Relaxed structures from a DFT study of these cases:
- MoO2Br2 adsorbed on a full inhibitor layer of acetylacetone (enol) (bound by Hacac → C5H7O2* + ½ H2; 3.3 per nm²) on bare Mo(110)
- the reaction MoO2Br2 → MoOBr2* + O* at a full inhibitor layer of acetylacetone (enol) (bound by Hacac → C5H7O2* + ½ H2; 3.3 per nm²) on bare Mo(110)
- the reaction [C5H7O2]* + MoO2Br2 → Br* + [C5H7O2]MoO2Br* at a full inhibitor layer of acetylacetone (enol) (bound by Hacac → C5H7O2* + ½ H2; 3.3 per nm²) on bare Mo(110)
- the reaction MoO2Br2 → MoO2Br* + Br* at a full inhibitor layer of acetylacetone (enol) (bound by Hacac → C5H7O2* + ½ H2; 3.3 per nm²) on bare Mo(110)
- MoO2Br2 adsorbed on a full inhibitor layer of acetylacetone (enol) (bound by Hacac → C5H7O2* + ½ H2; 3.3 per nm²), less one molecule per cell, on bare Mo(110)

They can include metastable forms and reference structures, such as a clean host or a free molecule. Learned potentials proposed many of the starting structures, and made any amorphous part.

A slab (Br2C25H35Mo89O12), relaxed in r2SCAN+rVV10 with the first 44 atoms held:
163
Lattice="12.9631 0 0 -6.1003 11.8623 0 0 0 27.5" pbc="T T F"
Mo 6.482 0 6
Mo 9.15 0.539 6
Mo 11.819 1.078 6
Mo 1.525 1.618 6
Mo 4.194 2.157 6
Mo 6.863 2.696 6
Mo 9.532 3.235 6
Mo -0.762 3.774 6
Mo 1.906 4.314 6
Mo 4.575 4.853 6
Mo 7.244 5.392 6
Mo -3.05 5.931 6
Mo -0.381 6.47 6
Mo 2.288 7.01 6
Mo 4.957 7.549 6
Mo 7.625 8.088 6
Mo -2.669 8.627 6
Mo 0 9.166 6
Mo 2.669 9.706 6
Mo 5.338 10.245 6
Mo -4.957 10.784 6
Mo -2.288 11.323 6
Mo 0 0 8.223
Mo 2.669 0.539 8.223
Mo 5.338 1.078 8.223
Mo 8.007 1.618 8.223
Mo 10.676 2.157 8.223
Mo 0.381 2.696 8.223
Mo 3.05 3.235 8.223
Mo 5.719 3.774 8.223
Mo 8.388 4.314 8.223
Mo -1.906 4.853 8.223
Mo 0.763 5.392 8.223
Mo 3.431 5.931 8.223
Mo 6.1 6.47 8.223
Mo 8.769 7.01 8.223
Mo -1.525 7.549 8.223
Mo 1.144 8.088 8.223
Mo 3.813 8.627 8.223
Mo 6.482 9.166 8.223
Mo -3.813 9.706 8.223
Mo -1.144 10.245 8.223
Mo 1.525 10.784 8.223
Mo 4.194 11.323 8.223
Mo 11.779 1.059 10.445
Mo 6.855 2.673 10.391
Mo -0.75 3.782 10.428
Mo 1.902 4.329 10.444
Mo -3.021 5.922 10.449
Mo 7.652 8.067 10.364
Mo -2.686 8.631 10.389
Mo 0.018 9.187 10.436
Mo -2.278 11.308 10.432
Mo 6.491 0.004 10.456
Mo 9.152 0.526 10.467
Mo 1.548 1.596 10.467
Mo 4.205 2.163 10.493
Mo 9.519 3.243 10.455
Mo 4.559 4.85 10.533
Mo 7.265 5.397 10.459
Mo -0.357 6.478 10.455
Mo 4.948 7.536 10.484
Mo 2.661 9.7 10.51
Mo 5.364 10.239 10.452
Mo -4.961 10.795 10.491
Mo 2.267 6.982 10.557
Mo 0.285 2.654 12.474
Mo -1.558 7.706 12.461
Mo 5.258 1.085 12.591
Mo 10.694 2.218 12.632
Mo 8.349 4.285 12.572
Mo 6.196 6.577 12.615
Mo 3.798 8.695 12.618
Mo 6.523 9.075 12.599
Mo -3.836 9.74 12.597
Mo -1.13 10.297 12.571
Mo 1.492 10.839 12.612
Mo 12.901 0.091 12.696
Mo 2.627 0.549 12.701
Mo 8.083 1.605 12.658
Mo 5.903 3.707 12.701
Mo -1.863 4.875 12.685
Mo 8.819 6.99 12.701
Mo 4.219 11.205 12.741
Mo 2.955 3.308 12.758
Mo 0.665 5.429 12.831
Mo 3.559 5.848 12.761
Mo 1.017 8.065 12.79
O 8.818 0.093 14.112
O 9.503 5.334 14.073
O 5.42 2.301 14.264
O 5.114 6.229 14.29
O 2.746 7.819 14.323
O 0.634 9.72 14.261
O 5.716 11.188 14.332
O 1.386 0.275 14.352
O 0.396 6.728 14.418
C 5.404 4.853 14.548
C -2.007 7.128 14.518
C 7.686 9.758 14.515
C 4.062 4.181 14.584
C -0.884 6.123 14.617
C 6.218 9.913 14.613
C -4.263 10.836 14.574
C 8.914 1.447 14.658
C 4.145 2.717 14.674
H 10.519 2.952 14.701
Br 1.149 3.478 14.676
C -3.38 6.622 14.713
C 10.312 1.88 14.932
H -1.807 8.021 15.127
H 8.001 8.89 15.082
H 3.389 4.624 15.317
H 6.926 1.523 15.534
H 7.28 4.814 15.646
C 2.545 7.933 15.617
C 0.876 9.788 15.558
H -2.452 11.35 15.587
H 5.758 8.131 15.698
H 4.489 9.358 15.747
C -3.321 10.719 15.74
H -0.272 11.563 15.703
C 7.968 1.658 15.811
C 6.214 4.674 15.814
C 5.568 9.202 15.768
H -2.979 9.687 15.833
H 2.763 1.48 15.855
C 3.688 2.043 15.95
H -1.706 4.703 16.05
C -0.923 5.46 15.99
C 8.896 6.741 16.042
H 7.811 6.766 15.961
C 11 1.463 16.056
H 8.09 2.682 16.161
H 6.068 3.671 16.207
H 4.102 6.591 16.187
C 1.754 8.931 16.187
H 4.472 1.357 16.275
H 0.021 5.004 16.273
C 0.041 10.736 16.339
H 3.853 11.476 16.378
O -0.972 2.201 16.508
H 2.458 6.025 16.514
C 3.119 6.903 16.521
H -3.745 7.667 16.522
H 8.212 0.989 16.643
H 5.884 5.388 16.58
H 3.536 2.782 16.74
H 9.175 5.918 16.712
H -1.147 6.235 16.734
H 5.952 9.562 16.73
H -0.858 10.23 16.703
H -3.818 11.015 16.673
C 10.663 0.27 16.875
H 5.479 11.578 17.08
H 0.579 11.118 17.206
H 1.762 8.976 17.269
H 3.162 7.265 17.547
H 10.259 0.599 17.839
O 1.377 3.397 17.881
Mo 0.238 2.141 18.016
O 0.943 0.606 18.213
Br -1.332 2.624 19.82

A slab (C25H35Mo88O10), relaxed in r2SCAN+rVV10 with the first 44 atoms held:
158
Lattice="12.9631 0 0 -6.1003 11.8623 0 0 0 25" pbc="T T F"
Mo 6.482 0 6
Mo 9.15 0.539 6
Mo 11.819 1.078 6
Mo 1.525 1.618 6
Mo 4.194 2.157 6
Mo 6.863 2.696 6
Mo 9.532 3.235 6
Mo -0.762 3.774 6
Mo 1.906 4.314 6
Mo 4.575 4.853 6
Mo 7.244 5.392 6
Mo -3.05 5.931 6
Mo -0.381 6.47 6
Mo 2.288 7.01 6
Mo 4.957 7.549 6
Mo 7.625 8.088 6
Mo -2.669 8.627 6
Mo 0 9.166 6
Mo 2.669 9.706 6
Mo 5.338 10.245 6
Mo -4.957 10.784 6
Mo -2.288 11.323 6
Mo 0 0 8.223
Mo 2.669 0.539 8.223
Mo 5.338 1.078 8.223
Mo 8.007 1.618 8.223
Mo 10.676 2.157 8.223
Mo 0.381 2.696 8.223
Mo 3.05 3.235 8.223
Mo 5.719 3.774 8.223
Mo 8.388 4.314 8.223
Mo -1.906 4.853 8.223
Mo 0.763 5.392 8.223
Mo 3.431 5.931 8.223
Mo 6.1 6.47 8.223
Mo 8.769 7.01 8.223
Mo -1.525 7.549 8.223
Mo 1.144 8.088 8.223
Mo 3.813 8.627 8.223
Mo 6.482 9.166 8.223
Mo -3.813 9.706 8.223
Mo -1.144 10.245 8.223
Mo 1.525 10.784 8.223
Mo 4.194 11.323 8.223
Mo 11.816 1.071 10.441
Mo 6.864 2.668 10.397
Mo 9.499 3.261 10.428
Mo -0.737 3.77 10.418
Mo 1.879 4.314 10.411
Mo -3.037 5.934 10.447
Mo 7.647 8.075 10.405
Mo -2.699 8.646 10.416
Mo 5.349 10.229 10.446
Mo 9.157 0.517 10.455
Mo 1.535 1.605 10.453
Mo 4.227 2.168 10.456
Mo 4.571 4.855 10.523
Mo 7.244 5.395 10.483
Mo -0.362 6.477 10.464
Mo 2.275 6.997 10.528
Mo 4.95 7.542 10.475
Mo 0.004 9.188 10.454
Mo 2.658 9.693 10.518
Mo -4.973 10.791 10.475
Mo -2.305 11.31 10.459
Mo 0.402 11.859 10.465
Mo 10.712 2.221 12.469
Mo -1.561 7.688 12.534
Mo -0.01 0.054 12.648
Mo 2.722 0.612 12.608
Mo 5.29 1.089 12.588
Mo 2.909 3.229 12.624
Mo 8.321 4.267 12.6
Mo -1.854 4.888 12.629
Mo 3.773 8.679 12.644
Mo 6.428 9.025 12.62
Mo -1.14 10.246 12.602
Mo 1.513 10.849 12.621
Mo 8.121 1.611 12.705
Mo 0.378 2.696 12.718
Mo 0.665 5.399 12.692
Mo 3.49 5.808 12.655
Mo 6.144 6.537 12.659
Mo 8.823 6.995 12.707
Mo -3.879 9.71 12.696
Mo 4.228 11.211 12.716
Mo 5.889 3.678 12.759
Mo 1.021 8.058 12.793
O 9.542 5.291 14.04
O -4.534 11.499 14.05
O 8.926 0.163 14.159
O 0.528 9.797 14.236
O 5.26 2.263 14.312
H 10.618 3.046 14.349
O 4.923 6.179 14.264
O 5.733 11.213 14.287
O 0.505 6.566 14.366
O 2.642 7.998 14.375
C 3.796 4.105 14.539
C 10.545 1.953 14.641
C 3.925 2.639 14.582
C 5.142 4.794 14.555
C -0.765 5.937 14.564
C -1.859 6.972 14.596
C 9.135 1.501 14.69
C -3.266 6.536 14.726
C 6.029 9.907 14.688
C -4.344 10.271 14.723
O -0.11 2.134 14.778
C 7.401 9.497 14.788
H 3.046 4.497 15.234
C 11.765 1.684 15.302
H -1.618 7.821 15.253
H 7.517 8.569 15.337
C 0.724 9.893 15.547
H 3.409 0.836 15.625
C 2.357 8.023 15.65
H 4.082 9.72 15.56
H -2.47 10.761 15.579
H -0.41 11.702 15.585
H 7.227 1.605 15.705
C 3.312 1.911 15.744
H 0.17 4.37 15.744
H 6.944 4.939 15.746
H 2.249 2.145 15.827
C -0.672 5.061 15.8
H 5.144 8.321 15.825
C 5.106 9.407 15.763
C 8.288 1.772 15.9
H -1.583 4.474 15.932
C 5.907 4.629 15.853
C -3.415 10.321 15.887
H 7.917 6.551 15.968
H 3.882 6.619 16.144
C 9.003 6.559 16.058
H 8.414 2.819 16.184
H 5.907 3.584 16.156
C 1.516 8.985 16.214
H -3.211 9.31 16.235
C -0.016 10.958 16.28
H 2.237 6.11 16.521
C 2.927 6.963 16.525
H 12.757 0.344 16.632
C 11.883 0.998 16.621
H -3.675 7.454 16.609
H 3.821 2.203 16.674
H 5.441 5.222 16.651
H -0.554 5.708 16.681
H 9.306 5.695 16.664
H 5.4 9.824 16.735
H -3.829 10.9 16.724
H 10.985 0.425 16.847
H 8.598 1.148 16.751
H -0.847 10.535 16.852
H 0.646 11.453 16.992
H 1.48 9.017 17.297
H 12.018 1.758 17.399
H 3.023 7.31 17.554

A slab (Br2C25H35Mo89O12, net moment 1.3 μB), relaxed in r2SCAN+rVV10 with the first 44 atoms held:
163
Lattice="12.9631 0 0 -6.1003 11.8623 0 0 0 27.5" pbc="T T F"
Mo 6.482 0 6
Mo 9.15 0.539 6
Mo 11.819 1.078 6
Mo 1.525 1.618 6
Mo 4.194 2.157 6
Mo 6.863 2.696 6
Mo 9.532 3.235 6
Mo -0.762 3.774 6
Mo 1.906 4.314 6
Mo 4.575 4.853 6
Mo 7.244 5.392 6
Mo -3.05 5.931 6
Mo -0.381 6.47 6
Mo 2.288 7.01 6
Mo 4.957 7.549 6
Mo 7.625 8.088 6
Mo -2.669 8.627 6
Mo 0 9.166 6
Mo 2.669 9.706 6
Mo 5.338 10.245 6
Mo -4.957 10.784 6
Mo -2.288 11.323 6
Mo 0 0 8.223
Mo 2.669 0.539 8.223
Mo 5.338 1.078 8.223
Mo 8.007 1.618 8.223
Mo 10.676 2.157 8.223
Mo 0.381 2.696 8.223
Mo 3.05 3.235 8.223
Mo 5.719 3.774 8.223
Mo 8.388 4.314 8.223
Mo -1.906 4.853 8.223
Mo 0.763 5.392 8.223
Mo 3.431 5.931 8.223
Mo 6.1 6.47 8.223
Mo 8.769 7.01 8.223
Mo -1.525 7.549 8.223
Mo 1.144 8.088 8.223
Mo 3.813 8.627 8.223
Mo 6.482 9.166 8.223
Mo -3.813 9.706 8.223
Mo -1.144 10.245 8.223
Mo 1.525 10.784 8.223
Mo 4.194 11.323 8.223
Mo 11.78 1.06 10.44
Mo 6.855 2.672 10.39
Mo -0.751 3.781 10.425
Mo 1.904 4.329 10.447
Mo -3.022 5.919 10.448
Mo 7.656 8.067 10.366
Mo -2.685 8.633 10.388
Mo 0.014 9.185 10.432
Mo 5.367 10.239 10.45
Mo -2.279 11.307 10.433
Mo 6.491 0.004 10.462
Mo 9.155 0.523 10.466
Mo 1.549 1.597 10.466
Mo 4.205 2.161 10.493
Mo 9.515 3.24 10.457
Mo 4.56 4.851 10.531
Mo 7.264 5.398 10.458
Mo -0.356 6.479 10.457
Mo 4.945 7.536 10.485
Mo 2.66 9.698 10.508
Mo -4.959 10.795 10.49
Mo 2.269 6.98 10.554
Mo 0.283 2.651 12.473
Mo -1.57 7.698 12.454
Mo 5.257 1.084 12.595
Mo 10.702 2.221 12.635
Mo 8.344 4.282 12.574
Mo 6.193 6.58 12.611
Mo 3.798 8.706 12.617
Mo 6.523 9.077 12.595
Mo -3.831 9.737 12.602
Mo -1.121 10.281 12.583
Mo 1.49 10.829 12.61
Mo 12.9 0.093 12.691
Mo 2.63 0.547 12.701
Mo 8.074 1.609 12.666
Mo 5.893 3.712 12.696
Mo -1.871 4.863 12.685
Mo 8.825 6.988 12.704
Mo 4.214 11.211 12.736
Mo 2.959 3.317 12.759
Mo 0.656 5.423 12.83
Mo 3.553 5.858 12.773
Mo 1.027 8.056 12.796
O 8.798 0.096 14.087
O 9.498 5.319 14.077
O 0.562 9.705 14.223
O 1.378 0.281 14.344
O 5.419 2.311 14.262
O 5.12 6.234 14.29
O 2.722 7.784 14.273
O 5.711 11.2 14.324
O 0.388 6.721 14.412
C 5.408 4.857 14.546
C -2.017 7.114 14.512
C 7.677 9.763 14.504
C 4.065 4.189 14.589
C -0.889 6.115 14.617
C 6.208 9.924 14.606
C -4.276 10.844 14.577
C 8.839 1.435 14.689
C 4.148 2.727 14.681
Br 1.154 3.483 14.666
C -3.386 6.607 14.718
H 10.342 3.006 14.769
C 10.23 1.914 14.91
H -1.819 8.015 15.111
H 7.989 8.897 15.076
H 3.392 4.634 15.321
C 0.829 9.769 15.533
H 6.863 1.414 15.587
H 7.297 4.787 15.623
C 2.547 7.941 15.587
H -2.494 11.367 15.637
H 5.774 8.148 15.706
H 4.483 9.351 15.742
H -0.373 11.503 15.721
C 6.231 4.669 15.803
C 5.565 9.216 15.766
C -3.363 10.733 15.766
H 2.766 1.484 15.854
C 7.904 1.551 15.861
H -3.023 9.702 15.872
C 10.985 1.488 16.012
C 3.687 2.052 15.954
C -0.921 5.455 15.99
C 8.896 6.729 16.05
H 7.811 6.756 15.973
H -1.698 4.693 16.057
C 1.748 8.939 16.138
H 6.07 3.67 16.2
H 4.118 6.617 16.176
H 4.474 1.372 16.286
H 8.011 2.554 16.277
H 0.026 5.007 16.274
C -0.042 10.663 16.333
H 3.892 11.465 16.325
O -0.992 2.221 16.418
H 2.48 6.042 16.52
C 3.131 6.927 16.502
H -3.741 7.656 16.525
H 8.169 0.836 16.646
H 5.922 5.391 16.569
H 3.522 2.791 16.741
H 9.178 5.909 16.72
H -1.148 6.231 16.732
H 5.942 9.591 16.724
H -0.931 10.124 16.671
H -3.889 11.031 16.682
C 10.675 0.284 16.826
H 5.504 11.631 17.065
H 1.775 9 17.219
H 0.474 11.036 17.217
H 3.177 7.31 17.521
H 10.24 0.617 17.775
O 1.372 3.458 17.846
Mo 0.238 2.186 17.976
O 0.892 0.628 18.218
Br 11.418 2.758 19.579

A slab (Br2C20H28Mo89O10), relaxed in r2SCAN+rVV10 with the first 44 atoms held:
149
Lattice="12.9631 0 0 -6.1003 11.8623 0 0 0 25" pbc="T T F"
Mo 6.482 0 6
Mo 9.15 0.539 6
Mo 11.819 1.078 6
Mo 1.525 1.618 6
Mo 4.194 2.157 6
Mo 6.863 2.696 6
Mo 9.532 3.235 6
Mo -0.762 3.774 6
Mo 1.906 4.314 6
Mo 4.575 4.853 6
Mo 7.244 5.392 6
Mo -3.05 5.931 6
Mo -0.381 6.47 6
Mo 2.288 7.01 6
Mo 4.957 7.549 6
Mo 7.625 8.088 6
Mo -2.669 8.627 6
Mo 0 9.166 6
Mo 2.669 9.706 6
Mo 5.338 10.245 6
Mo -4.957 10.784 6
Mo -2.288 11.323 6
Mo 0 0 8.223
Mo 2.669 0.539 8.223
Mo 5.338 1.078 8.223
Mo 8.007 1.618 8.223
Mo 10.676 2.157 8.223
Mo 0.381 2.696 8.223
Mo 3.05 3.235 8.223
Mo 5.719 3.774 8.223
Mo 8.388 4.314 8.223
Mo -1.906 4.853 8.223
Mo 0.763 5.392 8.223
Mo 3.431 5.931 8.223
Mo 6.1 6.47 8.223
Mo 8.769 7.01 8.223
Mo -1.525 7.549 8.223
Mo 1.144 8.088 8.223
Mo 3.813 8.627 8.223
Mo 6.482 9.166 8.223
Mo -3.813 9.706 8.223
Mo -1.144 10.245 8.223
Mo 1.525 10.784 8.223
Mo 4.194 11.323 8.223
Mo 9.147 0.505 10.441
Mo 11.81 1.058 10.426
Mo 6.864 2.683 10.423
Mo 9.52 3.256 10.45
Mo -0.755 3.751 10.441
Mo 1.904 4.329 10.386
Mo 7.267 5.384 10.435
Mo 7.639 8.075 10.41
Mo -2.678 8.638 10.384
Mo -2.266 11.329 10.426
Mo 6.499 -0.001 10.468
Mo 1.556 1.623 10.455
Mo 4.215 2.154 10.497
Mo 4.594 4.857 10.501
Mo -3.037 5.933 10.478
Mo -0.387 6.471 10.482
Mo 2.271 7.006 10.465
Mo 4.993 7.556 10.457
Mo -0.01 9.16 10.469
Mo 2.667 9.705 10.541
Mo 5.342 10.241 10.523
Mo -4.959 10.806 10.482
Mo 0.002 0.075 12.59
Mo 5.245 1.134 12.623
Mo 10.69 2.076 12.568
Mo 0.393 2.763 12.581
Mo 8.353 4.32 12.607
Mo 0.743 5.413 12.644
Mo 3.493 5.898 12.589
Mo 8.823 6.93 12.624
Mo -1.61 7.678 12.628
Mo -3.771 9.756 12.553
Mo -1.14 10.254 12.631
Mo 2.61 0.524 12.718
Mo 8.054 1.656 12.654
Mo 2.91 3.311 12.705
Mo 5.841 3.837 12.717
Mo 6.163 6.518 12.675
Mo 3.653 8.575 12.669
Mo 6.621 9.068 12.686
Mo 1.394 10.883 12.659
Mo -1.686 4.818 12.766
Mo 1.115 8.099 12.754
Mo 4.254 11.297 12.835
O 4.77 2.595 14.088
O 9.656 5.448 14.062
O 5.961 10.848 14.081
O 8.615 0.186 14.223
O -1.362 3.111 14.156
O 4.813 6.603 14.2
O 0.769 6.508 14.295
O 3.83 9.745 14.27
O 1.397 0.316 14.361
C 3.648 4.59 14.54
C 5.034 5.215 14.518
C -4.97 9.745 14.516
C 9.321 2.439 14.622
C -0.505 5.9 14.591
C -2.95 6.703 14.636
C -4.101 10.947 14.582
C 10.745 2.111 14.689
C 3.606 3.145 14.72
C -1.52 6.982 14.686
C 6.544 9.751 14.729
C 8.297 1.424 14.773
H 9.006 3.418 14.996
H -4.529 8.933 15.069
Mo 2.3 8.994 15.134
Br -0.011 10.217 15.098
H 2.941 5.134 15.176
H -1.27 7.759 15.415
H 6.319 1.047 15.551
H 12.357 1.039 15.598
H 0.371 4.246 15.703
H 8.124 7.031 15.674
H -2.382 11.679 15.685
C 11.329 1.332 15.817
C 7.254 1.527 15.83
C -0.333 5.068 15.849
C 5.765 5.105 15.841
H 6.795 5.454 15.772
C -3.185 10.95 15.78
H 2.67 1.574 15.87
C 9.195 6.976 15.874
O 2.533 7.543 15.931
H 5.221 8.477 15.89
H -2.726 9.97 15.906
H 10.73 0.441 16.018
C 3.167 2.528 16.006
H 7.061 2.584 16.01
C 5.955 9.271 16.022
H 5.774 4.069 16.175
H -1.289 4.643 16.162
H -3.445 7.893 16.365
H 2.462 3.205 16.488
H 5.455 10.094 16.537
H 0.043 5.722 16.644
H 5.232 5.703 16.59
H 9.37 6.153 16.579
H 11.325 1.947 16.725
H 4.022 2.399 16.681
H 6.754 8.899 16.666
H -3.764 11.184 16.682
H 7.612 1.064 16.755
Br 2.669 10.509 17.196

A slab (Br2C20H28Mo89O10), relaxed in r2SCAN+rVV10 with the first 44 atoms held:
149
Lattice="12.9631 0 0 -6.1003 11.8623 0 0 0 25" pbc="T T F"
Mo 6.482 0 6
Mo 9.15 0.539 6
Mo 11.819 1.078 6
Mo 1.525 1.618 6
Mo 4.194 2.157 6
Mo 6.863 2.696 6
Mo 9.532 3.235 6
Mo -0.762 3.774 6
Mo 1.906 4.314 6
Mo 4.575 4.853 6
Mo 7.244 5.392 6
Mo -3.05 5.931 6
Mo -0.381 6.47 6
Mo 2.288 7.01 6
Mo 4.957 7.549 6
Mo 7.625 8.088 6
Mo -2.669 8.627 6
Mo 0 9.166 6
Mo 2.669 9.706 6
Mo 5.338 10.245 6
Mo -4.957 10.784 6
Mo -2.288 11.323 6
Mo 0 0 8.223
Mo 2.669 0.539 8.223
Mo 5.338 1.078 8.223
Mo 8.007 1.618 8.223
Mo 10.676 2.157 8.223
Mo 0.381 2.696 8.223
Mo 3.05 3.235 8.223
Mo 5.719 3.774 8.223
Mo 8.388 4.314 8.223
Mo -1.906 4.853 8.223
Mo 0.763 5.392 8.223
Mo 3.431 5.931 8.223
Mo 6.1 6.47 8.223
Mo 8.769 7.01 8.223
Mo -1.525 7.549 8.223
Mo 1.144 8.088 8.223
Mo 3.813 8.627 8.223
Mo 6.482 9.166 8.223
Mo -3.813 9.706 8.223
Mo -1.144 10.245 8.223
Mo 1.525 10.784 8.223
Mo 4.194 11.323 8.223
Mo 9.143 0.509 10.424
Mo 11.805 1.066 10.419
Mo 6.857 2.68 10.442
Mo 9.522 3.268 10.441
Mo -0.746 3.766 10.434
Mo 1.905 4.321 10.369
Mo 2.304 6.993 10.447
Mo 7.645 8.068 10.447
Mo -2.692 8.644 10.395
Mo -2.311 11.352 10.415
Mo 6.498 0.002 10.467
Mo 1.545 1.615 10.462
Mo 4.218 2.172 10.497
Mo 4.6 4.86 10.505
Mo 7.275 5.389 10.451
Mo -3.013 5.96 10.506
Mo -0.372 6.487 10.514
Mo 4.992 7.55 10.477
Mo 0.002 9.157 10.498
Mo 2.68 9.683 10.485
Mo 5.342 10.229 10.457
Mo -4.996 10.797 10.495
Mo -1.201 10.371 12.5
Mo 12.898 0.07 12.571
Mo 8.079 1.654 12.65
Mo 10.701 2.124 12.552
Mo 0.413 2.788 12.553
Mo 2.962 3.266 12.637
Mo 8.392 4.291 12.608
Mo 0.772 5.391 12.632
Mo 3.461 5.883 12.587
Mo 3.722 8.674 12.605
Mo 2.581 0.596 12.688
Mo 5.297 1.152 12.715
Mo 5.878 3.762 12.714
Mo 6.165 6.462 12.718
Mo 8.783 6.877 12.66
Mo 1.212 8.022 12.733
Mo 6.549 9.104 12.693
Mo -3.797 9.676 12.698
Mo 4.141 11.359 12.656
Mo -1.677 4.81 12.782
Mo -1.647 7.74 12.821
Mo 1.422 10.774 12.757
O -2.189 9.343 14.016
O 5.745 10.871 14.042
O -0.171 11.336 14.022
O 8.754 0.099 14.15
O 9.725 5.403 14.128
O -1.337 3.102 14.161
O 4.734 6.583 14.211
O 1.237 0.395 14.279
O 5.276 2.556 14.343
O 0.916 6.383 14.347
C 3.825 4.431 14.44
C 5.118 5.239 14.499
Mo -0.17 9.318 14.541
C 9.344 2.387 14.588
C -0.354 5.775 14.637
C -2.807 6.666 14.636
C 7.804 9.824 14.572
C -4.304 11.028 14.587
C 10.779 2.097 14.674
C 3.97 2.984 14.653
C 6.341 9.787 14.713
C 8.374 1.308 14.762
C -1.353 6.862 14.796
H 8.992 3.336 15.008
H 3.051 4.876 15.08
Br 2.445 8.859 15.05
H 8.234 9.05 15.192
H -2.401 11.576 15.483
H 12.39 1.043 15.61
H 8.253 7.146 15.571
H 0.517 4.088 15.701
H -1.136 7.492 15.685
C -3.35 11.11 15.748
H 6.676 0.528 15.829
C 11.352 1.313 15.806
C 5.85 5.165 15.82
H 6.737 5.798 15.809
C 9.315 7.082 15.816
C -0.181 4.91 15.87
H 10.773 0.405 15.975
C 7.52 1.196 15.977
H 2.372 2.311 15.953
C 3.455 2.438 15.959
H 6.16 4.141 16.027
H 4.675 9.441 16.017
C 5.761 9.408 16.035
H -3.109 10.13 16.144
H 3.916 1.478 16.166
H -1.136 4.491 16.188
H -3.301 8.032 16.219
H 7.148 2.183 16.251
H 6.064 8.392 16.295
H -3.822 11.701 16.539
H 5.187 5.506 16.626
H 9.434 6.325 16.6
H 11.313 1.917 16.722
H 0.207 5.546 16.676
H 8.121 0.81 16.81
H 3.721 3.118 16.776
H 6.117 10.087 16.82
Br -0.359 9.71 17.081

A slab (Br2C20H28Mo89O10), relaxed in r2SCAN+rVV10 with the first 44 atoms held:
149
Lattice="12.9631 0 0 -6.1003 11.8623 0 0 0 25" pbc="T T F"
Mo 6.482 0 6
Mo 9.15 0.539 6
Mo 11.819 1.078 6
Mo 1.525 1.618 6
Mo 4.194 2.157 6
Mo 6.863 2.696 6
Mo 9.532 3.235 6
Mo -0.762 3.774 6
Mo 1.906 4.314 6
Mo 4.575 4.853 6
Mo 7.244 5.392 6
Mo -3.05 5.931 6
Mo -0.381 6.47 6
Mo 2.288 7.01 6
Mo 4.957 7.549 6
Mo 7.625 8.088 6
Mo -2.669 8.627 6
Mo 0 9.166 6
Mo 2.669 9.706 6
Mo 5.338 10.245 6
Mo -4.957 10.784 6
Mo -2.288 11.323 6
Mo 0 0 8.223
Mo 2.669 0.539 8.223
Mo 5.338 1.078 8.223
Mo 8.007 1.618 8.223
Mo 10.676 2.157 8.223
Mo 0.381 2.696 8.223
Mo 3.05 3.235 8.223
Mo 5.719 3.774 8.223
Mo 8.388 4.314 8.223
Mo -1.906 4.853 8.223
Mo 0.763 5.392 8.223
Mo 3.431 5.931 8.223
Mo 6.1 6.47 8.223
Mo 8.769 7.01 8.223
Mo -1.525 7.549 8.223
Mo 1.144 8.088 8.223
Mo 3.813 8.627 8.223
Mo 6.482 9.166 8.223
Mo -3.813 9.706 8.223
Mo -1.144 10.245 8.223
Mo 1.525 10.784 8.223
Mo 4.194 11.323 8.223
Mo 9.143 0.509 10.423
Mo 11.805 1.067 10.419
Mo 6.856 2.68 10.441
Mo 9.522 3.268 10.441
Mo -0.746 3.766 10.433
Mo 1.905 4.322 10.369
Mo 2.304 6.993 10.447
Mo 7.645 8.069 10.447
Mo -2.693 8.645 10.396
Mo -2.312 11.352 10.416
Mo 6.497 0.002 10.468
Mo 1.545 1.615 10.462
Mo 4.218 2.172 10.497
Mo 4.6 4.86 10.505
Mo 7.274 5.389 10.451
Mo -3.013 5.96 10.506
Mo -0.372 6.486 10.514
Mo 4.992 7.55 10.476
Mo 0.002 9.157 10.498
Mo 2.68 9.683 10.484
Mo 5.342 10.229 10.458
Mo -4.997 10.797 10.495
Mo -1.199 10.371 12.502
Mo 12.898 0.073 12.571
Mo 8.079 1.654 12.649
Mo 10.701 2.125 12.552
Mo 0.413 2.789 12.553
Mo 2.96 3.266 12.637
Mo 8.392 4.29 12.608
Mo 0.771 5.392 12.633
Mo 3.461 5.884 12.587
Mo 3.721 8.675 12.608
Mo 2.583 0.598 12.686
Mo 5.295 1.152 12.716
Mo 5.878 3.762 12.713
Mo 6.166 6.463 12.716
Mo 8.784 6.877 12.66
Mo 1.212 8.023 12.731
Mo 6.544 9.105 12.689
Mo -3.795 9.672 12.699
Mo 4.139 11.355 12.655
Mo -1.678 4.811 12.783
Mo -1.647 7.741 12.823
Mo 1.42 10.774 12.758
O -2.187 9.344 14.017
O 5.744 10.884 14.043
O -0.17 11.336 14.023
O 8.75 0.099 14.146
O 9.723 5.404 14.128
O -1.339 3.104 14.161
O 4.737 6.583 14.21
O 1.241 0.391 14.278
O 5.276 2.556 14.343
O 0.915 6.384 14.348
C 3.826 4.432 14.44
C 5.119 5.238 14.497
Mo -0.168 9.318 14.541
C 9.342 2.388 14.586
C -0.355 5.776 14.638
C -2.808 6.667 14.638
C 7.798 9.82 14.567
C -4.306 11.022 14.586
C 10.777 2.098 14.674
C 3.969 2.984 14.652
C 6.333 9.792 14.708
C 8.371 1.309 14.76
C -1.354 6.862 14.797
H 8.99 3.336 15.007
H 3.052 4.877 15.082
Br 2.446 8.858 15.051
H 8.221 9.045 15.189
H -2.402 11.556 15.49
H 12.389 1.05 15.614
H 8.252 7.144 15.574
H 0.516 4.087 15.7
H -1.137 7.49 15.687
H 6.673 0.531 15.829
C 11.35 1.318 15.808
C 5.852 5.162 15.818
H 6.742 5.791 15.805
C 9.314 7.082 15.818
C -3.356 11.1 15.752
C -0.181 4.909 15.87
H 10.774 0.409 15.978
C 7.518 1.196 15.976
H 2.369 2.354 15.965
C 3.456 2.438 15.957
H 6.158 4.137 16.026
C 5.751 9.419 16.033
H 4.668 9.506 16.025
H 3.883 1.458 16.144
H -1.136 4.491 16.189
H -3.302 8.032 16.22
H -3.125 10.119 16.152
H 7.151 2.184 16.253
H 6.005 8.386 16.274
H -3.827 11.697 16.538
H 5.192 5.507 16.625
H 9.435 6.326 16.603
H 11.308 1.924 16.722
H 0.207 5.545 16.675
H 8.12 0.808 16.808
H 3.76 3.096 16.779
H 6.147 10.069 16.823
Br -0.358 9.711 17.082
